Relaxed structures from a DFT study of these cases:
- the reaction Hf* + 4 F* → Hf vacancy + HfF4(g) at a top Hf atom (originally bonded to 5 F and 1 O) on amorphous HfO2 with 6.7 F per nm²
- the reaction Hf* + 4 F* + TMEDA(g) → Hf vacancy + HfF4(TMEDA)(g) (TMEDA = tetramethylethylenediamine) at a top Hf atom (originally bonded to 5 F and 1 O) on amorphous HfO2 with 6.7 F per nm²
- a top Hf atom (originally bonded to 5 F and 1 O) carrying 1 TMEDA (TMEDA = tetramethylethylenediamine) on amorphous HfO2 with 6.7 F per nm²
- the reaction Hf(TMEDA)* + 4 F* → Hf vacancy + HfF4(TMEDA)(g) (TMEDA = tetramethylethylenediamine) at a top Hf atom (originally bonded to 5 F and 1 O) on amorphous HfO2 with 6.7 F per nm²
- the reaction Hf* + TMEDA(g) → Hf(TMEDA)* (TMEDA = tetramethylethylenediamine) at a top Hf atom (originally bonded to 5 F and 1 O) on amorphous HfO2 with 6.7 F per nm²

They can include metastable forms and reference structures, such as a clean host or a free molecule. Learned potentials proposed many of the starting structures, and made any amorphous part.

A slab (C6F8H22Hf28N2O55), relaxed in r2SCAN+rVV10 with the first 49 atoms held:
121
Lattice="11.0452 0 0 -0.3012 10.8186 0 0 0 32.5" pbc="T T F"
H 3.936 6.808 6
O 4.147 7.473 6.655
H 0.503 1.544 7.021
H 2.618 3.776 7.005
O 1.034 0.885 7.479
O 1.971 3.436 7.627
H 6.892 8.544 7.691
O 1.544 9.102 7.869
O 9.528 8.735 8.066
Hf 3.057 7.979 8.209
H 4.377 10.627 8.22
O 2.018 6.307 8.3
O 4.565 9.685 8.312
O 6.901 8.257 8.61
Hf -0.088 9.996 8.559
O 10.165 4.413 8.75
Hf 2.333 1.742 8.914
O 4.261 1.958 8.916
Hf 1.026 4.792 8.981
H 6.879 6.044 8.958
O 9.872 0.572 9.287
O 6.962 5.309 9.578
O 7.571 2.533 9.751
Hf 8.725 8.243 9.782
O 1.72 0.124 9.932
Hf 5.617 9.168 10.042
O 1.548 3.061 10.13
Hf 8.717 4.309 10.109
O 3.958 7.954 10.117
Hf 5.618 2.347 10.356
O 9.403 6.454 10.389
O 10.53 9.066 10.431
O 5.564 0.263 10.567
Hf 8.797 1.012 10.78
O 7.66 9.826 10.836
O 0.983 5.385 10.872
O 5.046 4.194 10.951
O 6.887 7.56 10.973
O 9.74 2.813 11.216
Hf 6.206 5.764 11.69
O 1.466 8.172 11.661
Hf 0.733 10.249 11.7
Hf -0.152 6.857 11.828
Hf 0.517 3.438 11.92
O 7.726 4.499 11.956
O 4.279 2.079 12.061
O 6.846 1.814 12.203
Hf 3.387 7.977 12.179
O 5.192 9.052 12.168
O 9.951 0.172 12.255
O 0.985 1.496 12.337
O 4.18 6.153 12.363
O 10.291 5.05 12.606
O 2.795 10.209 12.584
Hf 5.133 0.306 12.671
Hf 7.385 8.72 12.737
Hf 4.032 3.965 12.814
O 9.416 8.115 12.804
O 2.044 4.135 13.184
O 6.867 6.842 13.377
O 6.665 10.438 13.544
Hf 7.367 3.162 13.628
O 5.781 4.393 13.642
O 0.426 9.891 13.718
O 0.408 6.851 13.929
Hf 10.727 1.063 13.966
O -0.055 3.146 14.201
O 2.975 8.133 14.249
O 8.816 1.799 14.312
O 4.446 0.174 14.613
O 3.784 2.856 14.588
Hf 10.307 5.118 14.583
O 8.323 4.728 14.74
Hf 10.135 8.61 14.753
Hf 2.232 10.121 14.757
O 7.911 8.656 14.89
O 1.514 1.2 14.996
Hf 1.887 3.257 15.088
Hf 7.861 0.217 15.194
O 6.444 1.881 15.175
Hf 7.51 6.594 15.214
O 9.57 10.519 15.327
O 3.427 5.45 15.396
Hf 1.888 6.868 15.377
O 9.5 6.804 15.624
F 5.513 7.224 15.712
O 0.885 4.999 15.823
O 0.938 8.615 15.872
Hf 4.609 1.669 16.03
F 2.9 10.773 16.622
F 5.001 3.802 16.843
F 2.732 2.647 16.871
F 6.75 5.548 16.859
Hf 4.618 5.759 16.876
F 6.943 10.646 16.988
H 4.817 9.101 17.11
F 2.914 6.99 17.262
H 7.112 8.331 17.341
F 5.111 1.4 17.896
C 4.735 8.872 18.169
C 6.909 7.914 18.329
H 3.685 8.773 18.42
H 7.504 7.021 18.51
N 5.47 7.608 18.45
H 2.585 3.659 18.593
H 1.875 5.285 18.704
H 5.177 9.702 18.727
H 7.19 8.696 19.042
H 4.796 3.25 19.115
C 2.592 4.593 19.144
N 3.949 5.189 19.09
H 5.94 4.538 19.469
C 4.916 4.2 19.631
H 3.085 7.018 19.608
C 5.214 7.184 19.841
C 3.926 6.408 19.938
H 2.319 4.405 20.189
H 6.051 6.567 20.171
H 5.176 8.057 20.505
H 4.746 4.069 20.705
H 3.742 6.111 20.979

A slab (C6F8H22Hf28N2O55), relaxed in r2SCAN+rVV10 with the first 49 atoms held:
121
Lattice="11.0452 0 0 -0.3012 10.8186 0 0 0 32.5" pbc="T T F"
H 3.936 6.808 6
O 4.147 7.473 6.655
H 0.503 1.544 7.021
H 2.618 3.776 7.005
O 1.034 0.885 7.479
O 1.971 3.436 7.627
H 6.892 8.544 7.691
O 1.544 9.102 7.869
O 9.528 8.735 8.066
Hf 3.057 7.979 8.209
H 4.377 10.627 8.22
O 2.018 6.307 8.3
O 4.565 9.685 8.312
O 6.901 8.257 8.61
Hf -0.088 9.996 8.559
O 10.165 4.413 8.75
Hf 2.333 1.742 8.914
O 4.261 1.958 8.916
Hf 1.026 4.792 8.981
H 6.879 6.044 8.958
O 9.872 0.572 9.287
O 6.962 5.309 9.578
O 7.571 2.533 9.751
Hf 8.725 8.243 9.782
O 1.72 0.124 9.932
Hf 5.617 9.168 10.042
O 1.548 3.061 10.13
Hf 8.717 4.309 10.109
O 3.958 7.954 10.117
Hf 5.618 2.347 10.356
O 9.403 6.454 10.389
O 10.53 9.066 10.431
O 5.564 0.263 10.567
Hf 8.797 1.012 10.78
O 7.66 9.826 10.836
O 0.983 5.385 10.872
O 5.046 4.194 10.951
O 6.887 7.56 10.973
O 9.74 2.813 11.216
Hf 6.206 5.764 11.69
O 1.466 8.172 11.661
Hf 0.733 10.249 11.7
Hf -0.152 6.857 11.828
Hf 0.517 3.438 11.92
O 7.726 4.499 11.956
O 4.279 2.079 12.061
O 6.846 1.814 12.203
Hf 3.387 7.977 12.179
O 5.192 9.052 12.168
O 9.956 0.175 12.251
O 0.989 1.498 12.338
O 4.182 6.154 12.361
O 10.285 5.053 12.605
O 2.794 10.21 12.585
Hf 5.139 0.306 12.671
Hf 7.385 8.715 12.739
Hf 4.026 3.968 12.809
O 9.417 8.12 12.807
O 2.038 4.143 13.183
O 6.876 6.835 13.378
O 6.668 10.431 13.548
Hf 7.367 3.16 13.625
O 5.778 4.385 13.639
O 0.429 9.894 13.718
O 0.404 6.853 13.929
Hf 10.729 1.068 13.965
O -0.06 3.151 14.196
O 8.817 1.799 14.316
O 2.975 8.134 14.253
O 4.449 0.164 14.613
O 3.77 2.851 14.57
Hf 10.298 5.116 14.581
O 8.312 4.724 14.759
Hf 10.134 8.609 14.753
Hf 2.229 10.122 14.752
O 7.909 8.649 14.9
O 1.507 1.215 15.003
Hf 1.882 3.266 15.09
Hf 7.869 0.214 15.2
O 6.446 1.863 15.159
Hf 7.51 6.592 15.223
O 9.575 10.516 15.317
O 3.424 5.447 15.372
Hf 1.88 6.86 15.374
O 9.502 6.804 15.624
F 5.492 7.181 15.672
O 0.874 5 15.817
O 0.952 8.621 15.872
Hf 4.609 1.679 16.003
F 3.164 0.035 16.608
F 5.083 3.807 16.752
H 4.973 9.139 16.819
F 2.757 2.752 16.897
F 6.762 5.642 16.94
Hf 4.604 5.746 16.866
F 7.05 10.632 17.021
F 2.826 6.852 17.303
H 7.041 8.246 17.62
F 5.181 1.328 17.832
H 3.511 8.925 17.804
C 4.593 8.975 17.825
N 5.146 7.705 18.357
H 4.904 9.822 18.442
H 2.278 4.23 18.633
C 6.594 7.919 18.559
H 4.254 2.932 18.922
H 7.088 7.015 18.905
N 4.156 5.035 19.146
H 5.809 3.706 19.185
H 2.207 5.877 19.282
H 6.753 8.733 19.275
C 2.694 4.912 19.373
C 4.759 3.719 19.469
H 3.427 7.626 19.532
C 4.494 7.44 19.655
C 4.735 6.021 20.094
H 5.807 5.819 20.152
H 2.519 4.502 20.374
H 4.864 8.14 20.416
H 4.663 3.537 20.546
H 4.318 5.847 21.094

A slab (C6F8H22Hf28N2O55), relaxed in r2SCAN+rVV10 with the first 49 atoms held:
121
Lattice="11.0452 0 0 -0.3012 10.8186 0 0 0 32.5" pbc="T T F"
H 3.936 6.808 6
O 4.147 7.473 6.655
H 0.503 1.544 7.021
H 2.618 3.776 7.005
O 1.034 0.885 7.479
O 1.971 3.436 7.627
H 6.892 8.544 7.691
O 1.544 9.102 7.869
O 9.528 8.735 8.066
Hf 3.057 7.979 8.209
H 4.377 10.627 8.22
O 2.018 6.307 8.3
O 4.565 9.685 8.312
O 6.901 8.257 8.61
Hf -0.088 9.996 8.559
O 10.165 4.413 8.75
Hf 2.333 1.742 8.914
O 4.261 1.958 8.916
Hf 1.026 4.792 8.981
H 6.879 6.044 8.958
O 9.872 0.572 9.287
O 6.962 5.309 9.578
O 7.571 2.533 9.751
Hf 8.725 8.243 9.782
O 1.72 0.124 9.932
Hf 5.617 9.168 10.042
O 1.548 3.061 10.13
Hf 8.717 4.309 10.109
O 3.958 7.954 10.117
Hf 5.618 2.347 10.356
O 9.403 6.454 10.389
O 10.53 9.066 10.431
O 5.564 0.263 10.567
Hf 8.797 1.012 10.78
O 7.66 9.826 10.836
O 0.983 5.385 10.872
O 5.046 4.194 10.951
O 6.887 7.56 10.973
O 9.74 2.813 11.216
Hf 6.206 5.764 11.69
O 1.466 8.172 11.661
Hf 0.733 10.249 11.7
Hf -0.152 6.857 11.828
Hf 0.517 3.438 11.92
O 7.726 4.499 11.956
O 4.279 2.079 12.061
O 6.846 1.814 12.203
Hf 3.387 7.977 12.179
O 5.192 9.052 12.168
O 9.987 0.204 12.247
O 1.023 1.512 12.375
O 4.181 6.151 12.351
O 10.293 5.039 12.617
O 2.796 10.212 12.599
Hf 5.138 0.316 12.696
Hf 4.013 3.978 12.785
O 9.397 8.118 12.804
Hf 7.367 8.713 12.751
O 2.028 4.192 13.2
O 6.843 6.845 13.385
Hf 7.402 3.181 13.602
O 5.775 4.362 13.609
O 6.63 10.436 13.57
O 0.411 9.879 13.68
O 0.386 6.876 13.941
Hf 10.79 1.08 14.005
O 2.971 8.09 14.194
O 8.856 1.786 14.288
O -0.007 3.153 14.284
O 3.745 2.831 14.503
Hf 10.286 5.147 14.604
O 4.345 0.173 14.741
Hf 2.184 10.076 14.66
O 8.289 4.739 14.773
Hf 10.136 8.576 14.754
O 7.887 8.675 14.91
O 1.577 1.127 15.095
O 6.498 1.883 15.094
Hf 7.924 0.206 15.19
Hf 1.929 3.382 15.163
Hf 7.45 6.601 15.255
O 9.61 10.504 15.317
Hf 1.959 6.841 15.411
O 3.323 5.278 15.573
O 9.466 6.819 15.636
F 5.435 7.046 15.707
O 0.983 8.665 15.832
Hf 4.706 1.825 15.93
O 0.825 5.068 15.853
F 5.237 3.739 16.699
F 2.852 2.705 16.871
F 7.38 0.094 17.041
F 6.834 5.754 17.037
F 3.186 7.388 16.96
Hf 4.579 5.662 17.133
H 5.196 9.014 17.397
F 4.568 0.73 17.536
H 6.793 8.287 17.692
C 5.849 8.582 18.15
H 6.991 3.229 18.245
F 3.167 5.278 18.386
N 5.196 7.411 18.775
H 3.427 8.554 18.839
H 7.699 4.71 18.883
H 6.063 9.349 18.9
H 4.788 2.552 18.979
C 6.98 3.923 19.084
N 5.622 4.474 19.252
H 7.1 6.688 19.252
C 4.009 7.926 19.505
C 4.758 3.365 19.701
H 3.734 3.711 19.799
C 6.143 6.827 19.755
H 3.38 7.107 19.84
H 7.278 3.386 19.994
C 5.639 5.511 20.299
H 4.343 8.526 20.358
H 6.301 7.541 20.574
H 5.117 2.98 20.665
H 4.622 5.623 20.674
H 6.265 5.191 21.145

A slab (C6F8H22Hf28N2O55), relaxed in r2SCAN+rVV10 with the first 49 atoms held:
121
Lattice="11.0452 0 0 -0.3012 10.8186 0 0 0 32.5" pbc="T T F"
H 3.936 6.808 6
O 4.147 7.473 6.655
H 0.503 1.544 7.021
H 2.618 3.776 7.005
O 1.034 0.885 7.479
O 1.971 3.436 7.627
H 6.892 8.544 7.691
O 1.544 9.102 7.869
O 9.528 8.735 8.066
Hf 3.057 7.979 8.209
H 4.377 10.627 8.22
O 2.018 6.307 8.3
O 4.565 9.685 8.312
O 6.901 8.257 8.61
Hf -0.088 9.996 8.559
O 10.165 4.413 8.75
Hf 2.333 1.742 8.914
O 4.261 1.958 8.916
Hf 1.026 4.792 8.981
H 6.879 6.044 8.958
O 9.872 0.572 9.287
O 6.962 5.309 9.578
O 7.571 2.533 9.751
Hf 8.725 8.243 9.782
O 1.72 0.124 9.932
Hf 5.617 9.168 10.042
O 1.548 3.061 10.13
Hf 8.717 4.309 10.109
O 3.958 7.954 10.117
Hf 5.618 2.347 10.356
O 9.403 6.454 10.389
O 10.53 9.066 10.431
O 5.564 0.263 10.567
Hf 8.797 1.012 10.78
O 7.66 9.826 10.836
O 0.983 5.385 10.872
O 5.046 4.194 10.951
O 6.887 7.56 10.973
O 9.74 2.813 11.216
Hf 6.206 5.764 11.69
O 1.466 8.172 11.661
Hf 0.733 10.249 11.7
Hf -0.152 6.857 11.828
Hf 0.517 3.438 11.92
O 7.726 4.499 11.956
O 4.279 2.079 12.061
O 6.846 1.814 12.203
Hf 3.387 7.977 12.179
O 5.192 9.052 12.168
O 9.984 0.201 12.248
O 1.02 1.51 12.373
O 4.181 6.151 12.35
O 10.295 5.04 12.615
O 2.796 10.212 12.599
Hf 5.135 0.316 12.697
Hf 7.368 8.714 12.75
Hf 4.013 3.978 12.788
O 9.396 8.114 12.804
O 2.028 4.19 13.198
O 6.832 6.849 13.393
Hf 7.403 3.181 13.604
O 5.776 4.362 13.611
O 6.629 10.436 13.568
O 0.409 9.878 13.679
O 0.388 6.876 13.942
Hf 10.784 1.077 14.002
O 2.977 8.091 14.195
O 8.853 1.784 14.29
O -0.012 3.15 14.276
O 3.741 2.825 14.501
Hf 10.296 5.148 14.6
Hf 2.183 10.071 14.661
O 4.342 0.167 14.752
O 8.302 4.742 14.755
Hf 10.14 8.578 14.754
O 7.896 8.681 14.903
O 1.57 1.128 15.092
O 6.497 1.88 15.096
Hf 7.92 0.2 15.189
Hf 1.923 3.362 15.154
Hf 7.46 6.606 15.253
O 9.61 10.505 15.322
Hf 1.97 6.837 15.413
O 3.357 5.304 15.561
O 9.47 6.819 15.64
O 0.843 5.06 15.846
F 5.487 7.141 15.797
O 0.989 8.668 15.828
Hf 4.705 1.823 15.935
F 5.192 3.738 16.665
F 2.83 2.705 16.87
F 7.336 0.044 17.027
F 6.838 5.639 16.966
F 3.171 7.365 16.978
Hf 4.608 5.671 17.122
H 6.429 8.65 17.546
F 4.593 0.805 17.589
H 7.543 3.85 18.115
H 4.231 9.089 18.218
H 6.41 2.515 18.413
F 3.264 5.309 18.444
H 7.412 7.408 18.363
C 6.58 8.099 18.472
C 6.853 3.415 18.834
N 5.334 7.384 18.823
C 4.317 8.434 19.08
N 5.796 4.384 19.182
H 4.29 2.925 19.323
H 3.355 7.97 19.284
H 6.826 8.83 19.251
H 7.359 5.712 19.531
H 7.403 3.12 19.738
H 4.632 9.035 19.941
C 4.787 3.651 19.967
C 6.406 5.446 19.993
C 5.518 6.661 20.107
H 4.032 4.327 20.355
H 4.526 6.371 20.455
H 5.272 3.121 20.798
H 5.94 7.355 20.847
H 6.636 5.072 21.003

A molecule (C6F4H16HfN2), relaxed in r2SCAN+rVV10:
29
C6F4H16HfN2
Hf 1.222 -1.311 0.446
F -0.202 -2.304 -0.455
F 2.043 0.328 1.128
F 1.223 -2.318 2.081
F 2.69 -1.877 -0.656
N 0.606 0.212 -1.346
C 1.556 1.334 -1.468
C 0.584 -0.514 -2.632
C -0.753 0.703 -1.032
C -0.892 1.07 0.433
N -0.705 -0.107 1.311
C -1.918 -0.945 1.332
C -0.432 0.344 2.69
H 2.554 0.933 -1.634
H 1.275 1.974 -2.313
H 1.58 1.915 -0.551
H 1.588 -0.876 -2.847
H 0.258 0.151 -3.44
H -0.087 -1.365 -2.554
H -1.452 -0.094 -1.287
H -0.996 1.572 -1.658
H -1.875 1.524 0.613
H -0.133 1.803 0.71
H -1.724 -1.829 1.937
H -2.755 -0.384 1.764
H -2.169 -1.279 0.33
H -1.276 0.93 3.073
H -0.285 -0.531 3.322
H 0.475 0.942 2.702
